Relaxed structures from a DFT study of an O vacancy near the interface of Si4O5N2 on Si(001)

They can include metastable forms and reference structures, such as a clean host or a free molecule. Learned potentials proposed many of the starting structures, and made any amorphous part.

A periodic cell (H6N22O53Si154, charge +2), relaxed in r2SCAN:
235
Lattice="11.5491 0 0 0 11.5491 0 -0.5436 -0.5228 28.8671" pbc="T T T"
O 10.941 7.444 0.164
O 0.429 11.381 0.287
O 3.315 11.35 0.298
Si 10.335 11.452 0.519
Si 9.335 3.925 0.641
O 5.164 6.077 0.576
Si 4.583 7.589 0.622
Si 4.957 11.311 0.635
Si 2.213 3.615 0.659
Si 5.241 3.356 0.877
Si 9.5 7.521 1.031
Si 2.288 7.625 1.018
Si 1.87 11.381 1.129
Si 9.579 1.828 1.813
O 5.617 8.14 1.751
Si 5.492 5.319 2.046
Si 1.793 5.564 2.026
Si 9.564 9.634 1.993
Si 5.5 1.503 2.142
Si 1.848 1.863 2.22
Si 9.39 5.592 2.272
Si 5.556 9.704 2.277
Si 1.829 9.451 2.383
Si 7.6 1.74 3.267
Si 11.368 1.872 3.412
Si 11.419 5.583 3.449
Si 7.395 5.654 3.44
Si 7.621 9.682 3.405
Si 3.655 5.584 3.503
Si 11.355 9.471 3.527
Si 3.701 1.744 3.628
Si 3.708 9.569 3.729
Si 7.501 3.67 4.729
Si 7.498 7.639 4.726
Si 7.587 -0.044 4.828
Si 11.365 7.513 4.827
Si 11.373 11.459 4.785
Si 3.704 3.701 4.91
Si 11.384 3.711 4.862
Si 3.7 7.522 4.878
Si 3.648 11.452 5.037
Si 9.411 7.53 6.142
Si 9.484 -0.112 6.191
Si 1.751 3.676 6.234
Si 5.646 3.668 6.211
Si 9.416 3.695 6.159
Si 1.741 7.527 6.195
Si 5.637 7.552 6.193
Si 1.676 11.423 6.246
Si 5.656 11.421 6.216
Si 9.416 5.617 7.538
Si 1.707 9.463 7.534
Si 5.609 9.474 7.549
Si 9.443 9.469 7.508
Si 1.723 1.764 7.601
Si 5.621 1.754 7.585
Si 9.451 1.781 7.563
Si 1.744 5.612 7.58
Si 5.646 5.614 7.552
Si 3.673 1.715 8.908
Si 7.531 1.726 8.93
Si 11.361 1.746 8.945
Si 3.696 5.598 8.917
Si 7.53 5.6 8.945
Si 11.349 5.599 8.922
Si 3.642 9.465 8.866
Si 7.532 9.461 8.9
Si 11.352 9.455 8.897
Si 3.675 3.626 10.247
Si 3.649 7.562 10.248
Si 7.512 3.64 10.26
Si -0.185 3.653 10.283
Si -0.185 7.553 10.264
Si 7.521 7.55 10.27
Si 3.646 11.341 10.274
Si -0.186 11.351 10.299
Si 7.513 11.352 10.307
Si 1.761 3.597 11.616
Si 5.589 3.612 11.609
Si 9.422 3.58 11.602
Si 1.732 7.509 11.645
Si 5.572 7.607 11.598
Si 9.45 7.555 11.619
Si 5.553 11.328 11.645
Si 9.443 -0.212 11.667
Si 1.747 11.32 11.673
Si 9.458 5.549 12.815
Si 5.501 5.621 12.806
Si 1.737 5.521 12.934
Si 1.737 1.689 13.039
Si 5.56 1.68 13.007
Si 9.427 1.689 13.045
Si 1.78 9.406 13.074
Si 9.431 9.439 13.067
Si 5.593 9.467 13.101
Si 7.474 5.658 13.989
Si -0.234 5.346 14.209
Si 3.67 5.596 14.278
Si -0.197 1.638 14.416
Si 7.476 1.605 14.388
Si 3.665 1.744 14.409
Si -0.18 9.336 14.399
Si 3.689 9.393 14.515
Si 7.537 9.522 14.508
Si 7.289 3.748 15.249
Si -0.177 7.259 15.496
Si 7.439 7.422 15.53
Si 3.579 3.728 15.715
Si 3.739 -0.162 15.795
Si -0.288 3.526 15.812
Si 3.685 7.396 15.838
Si -0.174 11.243 15.805
Si 7.595 -0.159 16.107
Si 9.387 6.89 16.646
Si 9.025 3.707 16.705
Si 5.588 4.343 16.761
Si 5.703 6.687 16.913
Si 1.64 6.784 16.88
Si 1.759 0.19 16.989
H 1.719 1.686 16.966
Si 1.677 4.296 17.035
Si 5.537 -0.121 17.343
N 9.209 5.272 17.387
Si 9.721 -0.074 17.49
O 8.261 2.602 17.743
O 1.339 7.753 18.19
O 6.025 3.872 18.315
N 9.596 7.518 18.265
O 5.268 10.053 18.264
N 5.606 1.263 18.467
O 1.977 3.671 18.541
O 6.164 6.828 18.497
O 10.234 1.069 18.585
Si 6.866 2.515 18.593
O 9.826 10.174 18.727
Si 9.597 5.907 18.895
Si 1.813 -0.033 19.314
Si 9.156 8.699 19.315
O 11.047 5.428 19.444
Si 1.738 8.308 19.636
O 3.326 8.648 19.644
Si 4.348 9.908 19.611
N 3.488 -0.137 19.703
Si 4.503 1.277 19.83
Si 6.997 6.951 19.87
N 7.592 8.619 19.899
N 1.037 9.952 19.859
N 1.024 1.482 19.97
Si 1.912 3.036 20.028
Si 10.865 1.336 20.081
O 7.386 2.293 20.107
N 8.426 5.904 20.131
Si 10.951 10.119 20.174
N 3.467 2.516 20.593
O 10.192 8.78 20.62
O 7.516 -0.331 20.745
O 1.286 7.079 20.655
Si 0.385 5.68 20.788
O 10.604 -0.064 20.918
O 10.138 2.479 20.95
O 1.282 4.287 20.949
O 5.331 9.697 20.88
H 6.054 6.743 20.966
Si 6.942 9.727 21.039
Si 7.031 1.159 21.228
N 5.35 1.137 21.376
Si 8.995 5.64 21.741
N 10.731 5.866 22.03
Si 3.895 1.674 22.114
H 2.885 0.612 22.25
Si 9.226 2.661 22.303
O 8.613 4.149 22.263
O 7.993 1.61 22.453
O 7.37 9.273 22.539
O 8.102 6.706 22.563
Si 7.269 7.855 23.32
O 5.683 7.477 23.364
O 10.178 2.421 23.587
O 4.042 2.204 23.659
H 1.413 4.907 23.71
Si 10.997 6.213 23.705
O 10.904 7.832 24.013
H 7.105 4.49 24.337
N 0.885 5.509 24.328
O 3.269 8.127 24.29
O 9.69 5.64 24.481
O 2.691 0.122 24.636
Si 4.755 7.558 24.684
Si 1.23 -0.34 24.932
O 0.14 0.769 24.917
N 7.884 7.838 24.92
Si 3.794 1.306 25.009
Si 10.425 1.836 25.058
N 0.923 9.6 25.058
N 7.16 5.032 25.189
Si 8.425 6.171 25.346
Si 10.903 8.842 25.28
O 4.649 6.083 25.378
O 9.855 10.057 25.361
O 5.102 0.509 25.462
Si 2.263 8.554 25.49
O 9.196 1.006 25.662
N 5.397 8.693 25.805
O 10.861 3.003 26.039
Si 1.377 5.641 25.986
Si 7.077 8.898 26.046
N 7.31 10.616 26.042
O 3.098 2.141 26.18
Si 5.788 5.22 26.195
O 1.811 7.19 26.189
Si 8.928 11.071 26.262
O 2.546 4.632 26.464
O 2.985 9.506 26.565
Si 6.021 0.013 26.729
O 10.895 8.039 26.669
N 5.167 3.755 26.842
N 0.041 5.393 27.033
N 8.908 6.258 26.963
Si 3.466 3.452 27.105
Si 4.466 9.186 27.155
O 6.587 1.359 27.425
Si -0.374 3.773 27.427
O 6.328 6.13 27.43
Si 10.49 6.647 27.437
O 7.468 8.459 27.563
O 9.289 11.014 27.831
N 5.111 10.613 27.871
Si 6.148 2.838 27.996
Si 7.659 6.879 27.982
O 0.798 2.928 28.138
O 4.303 7.95 28.161
O 7.519 3.546 28.476
O 9.996 3.766 28.489
H 1.241 7.351 28.524
N 3.234 3.076 28.78

A periodic cell (H6N22O53Si154, charge +1, net moment 1 μB), relaxed in r2SCAN:
235
Lattice="11.5491 0 0 0 11.5491 0 -0.5436 -0.5228 28.8671" pbc="T T T"
O 10.948 7.474 0.17
O 0.418 11.39 0.292
O 3.321 11.362 0.296
Si 10.325 11.464 0.495
Si 2.214 3.626 0.63
Si 9.333 3.943 0.624
O 5.162 6.092 0.567
Si 4.59 7.609 0.612
Si 4.964 11.324 0.606
Si 5.24 3.364 0.847
Si 9.501 7.541 1.021
Si 2.293 7.644 1.001
Si 1.869 11.395 1.108
Si 9.576 1.843 1.796
O 5.61 8.149 1.761
Si 5.486 5.325 2.03
Si 1.796 5.579 2.005
Si 9.559 9.653 1.984
Si 5.5 1.516 2.125
Si 1.846 1.878 2.2
Si 9.381 5.609 2.259
Si 5.557 9.722 2.263
Si 1.829 9.467 2.37
Si 7.597 1.757 3.255
Si 11.366 1.886 3.397
Si 11.415 5.598 3.43
Si 7.388 5.667 3.431
Si 7.618 9.698 3.399
Si 3.651 5.599 3.491
Si 11.353 9.487 3.515
Si 3.699 1.759 3.612
Si 3.707 9.589 3.717
Si 7.496 3.684 4.722
Si 7.492 7.654 4.719
Si 11.369 -0.074 4.778
Si 7.582 -0.027 4.821
Si 11.38 3.726 4.848
Si 11.359 7.527 4.814
Si 3.7 3.715 4.899
Si 3.698 7.54 4.867
Si 3.644 -0.079 5.029
Si 9.406 7.544 6.136
Si 1.672 -0.109 6.24
Si 5.652 -0.111 6.213
Si 9.479 -0.097 6.187
Si 1.745 3.69 6.224
Si 5.641 3.682 6.205
Si 9.413 3.709 6.153
Si 1.735 7.544 6.183
Si 5.633 7.568 6.188
Si 5.64 5.628 7.547
Si 9.41 5.631 7.535
Si 1.7 9.478 7.528
Si 5.604 9.489 7.548
Si 9.436 9.483 7.507
Si 1.717 1.78 7.598
Si 5.615 1.77 7.585
Si 9.446 1.796 7.563
Si 1.736 5.629 7.568
Si 3.666 1.731 8.908
Si 7.525 1.741 8.935
Si 11.356 1.761 8.948
Si 3.686 5.616 8.906
Si 7.523 5.612 8.946
Si 11.344 5.615 8.919
Si 3.635 9.478 8.864
Si 7.525 9.474 8.905
Si 11.347 9.469 8.897
Si 3.663 3.65 10.24
Si 3.641 7.573 10.246
Si -0.192 -0.185 10.304
Si 7.505 -0.183 10.315
Si -0.191 3.671 10.285
Si 7.504 3.655 10.271
Si -0.191 7.565 10.267
Si 7.513 7.56 10.277
Si 3.638 11.354 10.273
Si 1.756 3.612 11.62
Si 5.567 3.637 11.61
Si 9.42 3.598 11.612
Si 1.728 7.519 11.65
Si 5.559 7.617 11.605
Si 9.445 7.567 11.627
Si 5.539 -0.208 11.651
Si 9.438 -0.2 11.677
Si 1.743 11.329 11.679
Si 5.494 5.638 12.827
Si 9.457 5.565 12.835
Si 1.732 5.533 12.945
Si 1.726 1.703 13.042
Si 5.523 1.706 12.999
Si 9.422 1.706 13.053
Si 1.774 9.412 13.083
Si 9.425 9.448 13.078
Si 5.584 9.475 13.108
Si 7.471 5.695 14.01
Si -0.231 5.359 14.233
Si 3.659 5.605 14.303
Si -0.193 1.633 14.429
Si 3.64 1.744 14.434
Si 7.437 1.654 14.354
Si -0.181 9.346 14.412
Si 3.682 9.392 14.532
Si 7.522 9.555 14.513
Si 7.29 3.779 15.261
Si -0.169 7.27 15.524
Si 7.455 7.455 15.557
Si 3.565 3.732 15.742
Si 3.699 -0.169 15.828
Si -0.289 3.523 15.824
Si -0.196 11.246 15.82
Si 3.684 7.397 15.874
Si 7.573 -0.07 16.043
Si 9.027 3.721 16.721
Si 9.402 6.912 16.69
Si 5.583 4.351 16.775
Si 5.723 6.697 16.938
Si 1.637 6.793 16.936
Si 1.728 0.083 17.075
H 1.706 1.579 17.13
Si 1.663 4.28 17.078
Si 5.533 -0.13 17.331
Si 9.627 -0.09 17.436
N 9.232 5.278 17.406
O 8.247 2.608 17.744
O 5.996 3.845 18.331
N 9.633 7.511 18.3
O 1.348 7.755 18.251
O 5.274 10.045 18.258
O 9.328 10.146 18.346
N 5.602 1.232 18.511
O 6.205 6.815 18.512
O 10.209 0.984 18.582
Si 6.864 2.505 18.602
O 1.942 3.592 18.575
Si 9.633 5.916 18.921
Si 9.218 8.82 19.245
Si 1.795 -0.178 19.424
O 11.08 5.401 19.465
O 3.396 8.567 19.625
Si 4.389 9.844 19.623
Si 1.787 8.262 19.711
N 3.504 -0.203 19.794
Si 4.505 1.18 19.856
Si 7.063 6.954 19.88
N 7.658 8.591 19.918
N 1.018 1.367 20.016
Si 10.837 1.163 20.082
O 7.413 2.288 20.109
Si 1.816 2.95 20.053
N 8.449 5.858 20.141
N 1.135 9.86 20.1
O 10.225 8.811 20.532
N 3.427 2.466 20.634
O 1.359 6.991 20.698
O 7.525 -0.353 20.754
Si 0.397 5.638 20.823
O 10.576 -0.183 20.946
O 10.161 2.372 20.931
O 5.38 9.681 20.887
O 1.25 4.201 20.989
H 6.096 6.732 20.957
Si 6.999 9.679 21.036
Si -0.278 9.9 21.122
Si 7.142 1.141 21.227
N 5.43 1.199 21.406
Si 9.011 5.604 21.749
N 10.74 5.852 22.048
Si 4.208 2.085 22.071
Si 9.321 2.614 22.314
O 8.679 4.094 22.258
O 8.056 1.585 22.472
O 8.094 6.65 22.577
O 7.407 9.249 22.55
H 0.802 -0.292 22.918
Si 7.277 7.825 23.318
O 5.684 7.474 23.353
O 3.918 2.201 23.609
O 10.278 2.377 23.586
Si 10.992 6.206 23.726
H 1.151 4.642 23.855
O 10.877 7.801 24.054
N 0.896 5.504 24.319
O 3.286 8.172 24.27
Si 1.119 -0.34 24.357
H 7.174 4.414 24.409
O 2.684 0.091 24.473
O 9.681 5.601 24.478
Si 4.751 7.584 24.671
N 7.879 7.821 24.918
Si 3.703 1.212 24.99
N 0.93 9.629 24.994
O 0.221 0.789 25.089
Si 10.512 1.806 25.088
N 7.166 5.033 25.206
Si 8.438 6.17 25.349
Si 10.962 8.877 25.278
O 9.843 10.042 25.34
O 5.082 0.517 25.411
O 4.654 6.107 25.373
Si 2.242 8.63 25.444
O 9.219 1.019 25.646
N 5.411 8.707 25.794
O 10.818 3.062 26.03
Si 1.388 5.678 25.975
Si 7.09 8.912 26.027
N 7.316 10.633 26.01
O 3.092 2.145 26.129
O 1.813 7.227 26.126
Si 8.947 -0.467 26.231
Si 5.787 5.241 26.192
O 2.544 4.642 26.446
O 2.993 9.512 26.559
Si 6.016 0.023 26.681
O 10.917 8.084 26.687
N 5.16 3.771 26.823
N 0.063 5.43 27.048
N 8.93 6.281 26.964
Si 3.459 3.449 27.065
Si 4.465 9.198 27.132
O 6.572 1.377 27.373
Si -0.378 3.809 27.413
O 6.338 6.146 27.429
Si 10.512 6.691 27.436
O 7.479 8.482 27.549
N 5.114 10.634 27.845
O 9.275 11.018 27.816
Si 6.148 2.848 27.964
Si 7.671 6.904 27.967
O 0.79 2.95 28.121
O 4.334 7.975 28.165
O 7.524 3.544 28.45
O 10.009 3.806 28.504
H 1.253 7.377 28.505
N 3.234 3.074 28.748

A periodic cell (H6N22O53Si154), relaxed in r2SCAN:
235
Lattice="11.5491 0 0 0 11.5491 0 -0.5436 -0.5228 28.8671" pbc="T T T"
O 10.974 7.462 0.16
O 0.429 11.403 0.298
O 3.332 11.373 0.299
Si 10.336 11.471 0.495
Si 2.22 3.64 0.642
Si 9.353 3.945 0.61
O 5.185 6.098 0.576
Si 4.614 7.614 0.614
Si 4.976 11.328 0.597
Si 5.243 3.368 0.859
Si 9.527 7.544 1.004
Si 2.313 7.651 0.988
Si 1.88 11.405 1.109
Si 9.586 1.849 1.796
O 5.61 8.149 1.789
Si 5.503 5.328 2.038
Si 1.812 5.594 2.01
Si 9.575 9.654 1.978
Si 5.506 1.515 2.129
Si 1.855 1.886 2.206
Si 9.408 5.614 2.246
Si 5.566 9.731 2.264
Si 1.841 9.472 2.362
Si 7.606 1.761 3.255
Si 11.373 1.892 3.4
Si 11.43 5.608 3.433
Si 7.413 5.668 3.424
Si 7.632 9.701 3.393
Si 3.665 5.608 3.496
Si 11.365 9.492 3.512
Si 3.707 1.763 3.617
Si 3.714 9.599 3.717
Si 7.506 3.689 4.722
Si 7.503 7.657 4.714
Si 11.374 -0.07 4.778
Si 7.59 -0.025 4.819
Si 11.387 3.733 4.849
Si 11.366 7.536 4.817
Si 3.706 3.721 4.902
Si 3.706 7.55 4.868
Si 3.646 -0.073 5.034
Si 9.412 7.551 6.138
Si 1.674 -0.105 6.245
Si 5.657 -0.108 6.212
Si 9.483 -0.093 6.189
Si 1.75 3.695 6.227
Si 5.648 3.687 6.205
Si 9.419 3.715 6.155
Si 1.741 7.551 6.185
Si 5.641 7.573 6.186
Si 5.642 5.634 7.548
Si 9.411 5.636 7.537
Si 1.7 9.483 7.533
Si 5.607 9.493 7.549
Si 9.436 9.488 7.511
Si 1.716 1.786 7.601
Si 5.618 1.774 7.585
Si 9.447 1.8 7.566
Si 1.737 5.635 7.57
Si 3.666 1.735 8.908
Si 7.524 1.746 8.939
Si 3.686 5.621 8.907
Si 7.522 5.618 8.949
Si 11.344 5.62 8.922
Si 3.636 9.482 8.866
Si 7.524 9.479 8.91
Si 11.346 9.474 8.902
Si 11.355 1.766 8.952
Si 3.658 3.655 10.239
Si 3.637 7.577 10.249
Si 7.5 -0.178 10.321
Si 11.353 -0.18 10.31
Si 7.499 3.661 10.276
Si 11.353 3.676 10.289
Si 7.508 7.565 10.283
Si 11.353 7.57 10.272
Si 3.634 11.359 10.276
Si 1.752 3.617 11.622
Si 5.557 3.642 11.613
Si 9.414 3.603 11.616
Si 5.551 7.622 11.611
Si 9.438 7.572 11.633
Si 5.531 -0.203 11.658
Si 9.432 -0.195 11.683
Si 1.723 7.523 11.653
Si 1.738 11.333 11.684
Si 5.478 5.641 12.832
Si 9.448 5.57 12.84
Si 1.721 5.537 12.95
Si 1.717 1.708 13.046
Si 5.509 1.713 13.004
Si 9.413 1.712 13.059
Si 1.765 9.415 13.088
Si 5.571 9.48 13.116
Si 9.416 9.453 13.085
Si 7.458 5.697 14.011
Si -0.241 5.361 14.241
Si 3.642 5.615 14.313
Si -0.201 1.632 14.434
Si 3.626 1.746 14.444
Si 7.422 1.657 14.355
Si -0.189 9.35 14.418
Si 3.668 9.4 14.544
Si 7.509 9.565 14.518
Si 7.274 3.783 15.262
Si -0.182 7.272 15.53
Si 7.438 7.459 15.551
Si 3.541 3.738 15.747
Si 3.668 -0.163 15.843
Si 11.243 3.522 15.831
Si -0.197 11.249 15.824
Si 3.66 7.403 15.89
Si 7.557 -0.06 16.047
Si 9.006 3.721 16.73
Si 9.381 6.916 16.688
Si 5.562 4.358 16.772
Si 5.708 6.705 16.938
Si 1.61 6.806 16.971
Si 1.706 0.073 17.116
H 1.681 1.571 17.125
Si 1.64 4.282 17.095
Si 5.509 -0.131 17.337
Si 9.618 -0.088 17.432
N 9.22 5.279 17.399
O 8.212 2.615 17.746
O 5.964 3.847 18.324
N 9.605 7.516 18.284
O 1.306 7.768 18.268
O 5.249 10.04 18.251
O 9.283 10.134 18.292
N 5.574 1.232 18.512
O 6.202 6.817 18.504
O 10.188 0.992 18.559
Si 6.83 2.507 18.607
O 1.916 3.571 18.575
Si 9.626 5.93 18.915
Si 9.246 8.839 19.253
Si 1.744 -0.232 19.484
O 11.068 5.404 19.455
O 3.369 8.551 19.604
Si 4.356 9.829 19.618
Si 1.737 8.299 19.741
N 3.481 -0.216 19.79
Si 4.47 1.164 19.859
Si 7.068 6.976 19.87
N 7.66 8.604 19.902
N 0.983 1.347 20.022
Si 10.798 1.109 20.091
O 7.367 2.301 20.116
Si 1.772 2.919 20.054
N 8.441 5.865 20.132
N 1.107 9.856 20.163
O 10.249 8.804 20.497
N 3.391 2.449 20.636
O 7.486 -0.344 20.74
O 1.36 6.969 20.691
Si 0.392 5.635 20.814
O 10.516 -0.219 20.916
O 10.126 2.361 20.905
H 6.099 6.751 20.945
O 5.365 9.662 20.871
O 1.222 4.183 20.982
Si 6.985 9.68 21.017
Si 7.109 1.143 21.229
N 5.397 1.19 21.414
Si -0.335 9.844 21.417
Si 9.006 5.6 21.735
N 10.732 5.83 22.044
Si 4.161 2.056 22.074
O 8.651 4.092 22.233
Si 9.297 2.611 22.285
O 8.026 1.59 22.471
O 7.385 9.253 22.539
O 8.1 6.647 22.576
H 1.161 -0.184 22.82
Si 7.283 7.828 23.302
O 5.695 7.456 23.355
O 3.862 2.162 23.615
O 10.248 2.402 23.567
Si 10.991 6.157 23.722
H 1.147 4.58 23.845
O 10.88 7.723 24.127
Si 1.197 -0.366 24.272
N 0.899 5.447 24.303
O 3.31 8.173 24.266
H 7.186 4.403 24.427
O 9.671 5.546 24.465
O 2.745 0.018 24.639
Si 4.769 7.585 24.671
O 0.225 0.745 24.947
N 7.885 7.821 24.907
Si 3.725 1.205 25.025
Si 10.546 1.784 25.032
N 0.953 9.618 24.952
N 7.175 5.032 25.216
Si 8.452 6.169 25.331
Si 10.991 8.873 25.264
O 5.147 0.581 25.421
O 4.667 6.117 25.397
Si 2.25 8.62 25.427
O 9.854 10.019 25.363
O 9.264 1.015 25.65
N 5.428 8.719 25.787
Si 1.394 5.659 25.948
O 10.918 3.014 25.996
Si 7.111 8.921 26.014
N 7.339 10.643 26.015
O 1.818 7.205 26.087
Si 8.976 -0.469 26.229
O 3.116 2.149 26.159
Si 5.803 5.248 26.203
O 2.556 4.642 26.453
O 2.992 9.46 26.585
Si 6.048 0.039 26.688
O 10.965 8.111 26.71
N 5.174 3.78 26.842
N 8.955 6.303 26.944
N 0.068 5.42 27.026
Si 3.472 3.458 27.078
Si 4.481 9.197 27.126
O 6.604 1.38 27.415
Si -0.362 3.793 27.379
O 6.363 6.149 27.44
Si 10.541 6.705 27.417
O 7.496 8.493 27.541
N 5.119 10.645 27.835
O 9.284 11.032 27.823
Si 6.154 2.852 27.98
Si 7.699 6.916 27.951
O 0.793 2.961 28.142
O 4.392 7.986 28.183
O 9.987 3.767 28.43
O 7.509 3.569 28.49
H 1.278 7.374 28.489
N 3.24 3.09 28.765

A periodic cell (H6N22O53Si154), relaxed in r2SCAN:
235
Lattice="11.5491 0 0 0 11.5491 0 -0.5436 -0.5228 28.8671" pbc="T T T"
O 10.909 7.311 0.129
O 3.285 11.314 0.31
O 0.385 11.352 0.291
Si 9.292 3.831 0.522
Si 10.29 11.411 0.493
O 5.121 6.028 0.571
Si 4.551 7.543 0.629
Si 4.93 11.25 0.604
Si 2.186 3.565 0.666
Si 5.172 3.281 0.809
Si 9.47 7.452 0.985
Si 2.258 7.589 1.013
Si 1.833 11.352 1.115
Si 9.559 1.79 1.796
O 5.566 8.083 1.786
Si 5.462 5.24 2.013
Si 1.794 5.53 2.032
Si 9.55 9.576 1.959
Si 5.475 1.456 2.119
Si 1.835 1.825 2.235
Si 9.39 5.508 2.191
Si 5.533 9.665 2.263
Si 1.809 9.425 2.376
Si 7.578 1.722 3.249
Si 11.347 1.859 3.407
Si 7.396 5.601 3.386
Si 11.398 5.557 3.424
Si 7.61 9.651 3.382
Si 3.656 5.564 3.505
Si 11.333 9.455 3.516
Si 3.697 1.721 3.629
Si 3.691 9.563 3.726
Si 7.495 3.654 4.722
Si 7.499 7.603 4.693
Si 7.581 -0.064 4.811
Si 11.352 7.497 4.813
Si 11.36 11.45 4.785
Si 3.701 3.687 4.912
Si 11.376 3.703 4.858
Si 3.701 7.516 4.873
Si 3.645 11.443 5.048
Si 9.404 7.535 6.137
Si 9.473 -0.102 6.194
Si 1.747 3.687 6.235
Si 5.647 3.677 6.214
Si 9.411 3.704 6.162
Si 1.736 7.536 6.187
Si 5.645 7.557 6.184
Si 5.66 11.43 6.223
Si 1.67 -0.111 6.253
Si 9.418 5.633 7.545
Si 1.711 9.479 7.538
Si 9.444 9.483 7.514
Si 1.729 1.786 7.615
Si 5.63 1.773 7.597
Si 9.454 1.799 7.575
Si 1.748 5.632 7.582
Si 5.652 5.63 7.557
Si 5.624 9.485 7.555
Si 3.684 1.763 8.928
Si 3.701 5.64 8.924
Si 11.357 5.638 8.931
Si 3.654 9.503 8.876
Si 7.541 9.498 8.92
Si 11.36 9.492 8.909
Si 7.539 1.769 8.954
Si 11.368 1.788 8.962
Si 7.536 5.637 8.96
Si -0.169 -0.152 10.319
Si 3.667 -0.159 10.292
Si 7.529 -0.15 10.333
Si -0.17 3.704 10.304
Si 3.691 3.686 10.275
Si 7.526 3.69 10.294
Si -0.169 7.595 10.281
Si 3.666 7.606 10.265
Si 7.537 7.591 10.293
Si 9.446 3.656 11.636
Si 9.471 7.619 11.642
Si 5.588 7.671 11.625
Si 1.77 -0.158 11.698
Si 5.57 -0.148 11.678
Si 9.464 -0.143 11.696
Si 1.776 3.671 11.651
Si 5.602 3.696 11.653
Si 1.752 7.574 11.668
Si 9.493 5.628 12.861
Si 5.545 5.711 12.872
Si 5.568 1.767 13.044
Si 1.763 5.603 12.979
Si 1.754 1.767 13.076
Si 9.454 1.771 13.077
Si 1.808 9.478 13.098
Si 5.622 9.536 13.13
Si 9.459 9.508 13.092
Si 7.529 5.791 14.065
Si -0.202 5.464 14.274
Si 3.698 5.69 14.334
Si 7.492 1.732 14.407
Si -0.145 9.445 14.427
Si -0.171 1.725 14.466
Si 3.675 1.824 14.467
Si 3.719 9.475 14.548
Si 7.568 9.638 14.533
Si 7.342 3.871 15.306
Si -0.109 7.39 15.559
Si 7.548 7.566 15.615
Si 3.619 3.826 15.776
Si -0.176 -0.213 15.85
Si 3.734 -0.092 15.85
Si -0.249 3.635 15.855
Si 3.737 7.492 15.902
Si 7.641 -0.009 16.089
Si 9.083 3.878 16.766
Si 5.639 4.459 16.822
Si 9.507 7.115 16.813
Si 5.791 6.816 16.963
Si 1.69 6.915 16.98
Si 1.752 0.15 17.087
H 1.745 1.649 17.131
Si 1.71 4.395 17.097
Si 5.594 -0.039 17.328
N 9.302 5.45 17.424
Si 9.701 -0.036 17.541
O 8.333 2.772 17.804
O 5.376 10.11 18.224
O 1.371 7.884 18.283
N 5.673 1.349 18.445
O 6.064 3.961 18.367
O 6.294 7.007 18.519
N 9.812 7.641 18.462
O 9.511 10.223 18.506
O 10.249 1.086 18.64
Si 6.926 2.605 18.625
O 1.979 3.711 18.575
Si 9.719 6.007 18.965
Si 1.857 -0.067 19.437
O 11.148 5.426 19.468
Si 9.44 8.941 19.489
N 3.582 -0.103 19.631
O 3.43 8.664 19.597
Si 4.445 9.936 19.57
Si 4.559 1.322 19.802
Si 1.819 8.378 19.755
Si 7.152 7.073 19.895
N 1.067 1.484 20.006
Si 10.894 1.306 20.133
O 7.423 2.319 20.131
Si 1.935 3.036 20.052
N 8.482 5.916 20.121
N 7.837 8.664 20.05
N 1.232 9.992 20.205
N 3.504 2.53 20.577
O 1.363 7.085 20.719
O 7.583 -0.299 20.823
Si 0.446 5.684 20.836
O 10.409 9.057 20.84
O 5.437 9.704 20.825
O 10.155 2.506 20.944
H 6.153 6.842 20.938
O 1.334 4.285 21.002
O 10.692 0.018 21.095
Si 7.04 9.747 21.089
Si 7.059 1.183 21.253
N 5.381 1.156 21.36
Si -0.039 10.19 21.394
Si 8.993 5.638 21.727
N 10.728 5.839 22.024
H 2.91 0.518 22.071
Si 3.887 1.612 22.075
O 8.575 4.159 22.223
Si 9.232 2.69 22.289
O 7.996 1.647 22.485
O 8.099 6.702 22.559
O 7.323 9.282 22.629
O 5.638 7.423 23.35
Si 7.224 7.818 23.32
O 3.92 2.046 23.645
O 10.135 2.522 23.605
H 1.223 4.724 23.711
Si 10.924 6.144 23.707
O 10.726 7.735 24.019
Si 0.958 10.856 23.958
O 2.451 -0.067 24.314
H 7.056 4.367 24.338
N 0.835 5.461 24.287
O 3.218 8.079 24.278
O -0.035 0.498 24.44
O 9.621 5.517 24.465
Si 4.694 7.507 24.662
Si 3.528 1.02 24.892
Si 10.487 1.651 24.913
N 7.809 7.744 24.927
N 0.846 9.455 24.964
N 7.085 4.945 25.167
Si 8.357 6.08 25.316
Si 10.872 8.747 25.285
O 4.864 0.246 25.395
O 4.58 6.027 25.356
O 9.766 9.912 25.418
Si 2.168 8.5 25.461
O 9.218 0.922 25.613
N 5.344 8.622 25.802
Si 1.33 5.548 25.939
O -0.449 2.709 25.965
Si 7.025 8.832 26.032
N 7.248 10.556 26.01
O 2.996 1.936 26.121
Si 5.706 5.144 26.159
O 1.793 7.081 26.166
Si 8.88 11.013 26.235
O 2.451 4.463 26.374
Si 5.895 -0.083 26.626
O 2.907 9.396 26.578
O 10.882 7.904 26.663
N 5.067 3.671 26.779
N 8.848 6.164 26.938
Si 3.374 3.277 26.996
N -0.02 5.243 26.977
Si 4.392 9.111 27.134
O 6.453 1.298 27.27
Si -0.401 3.593 27.316
O 6.27 6.036 27.409
Si 10.445 6.512 27.394
O 7.416 8.386 27.552
O 9.205 10.991 27.829
Si 6.047 2.748 27.911
Si 7.603 6.8 27.943
N 5.055 10.539 27.851
O 0.68 2.847 28.241
O 9.825 3.549 28.209
O 4.296 7.897 28.182
O 7.391 3.442 28.483
H 1.2 7.297 28.519
N 3.165 2.983 28.715
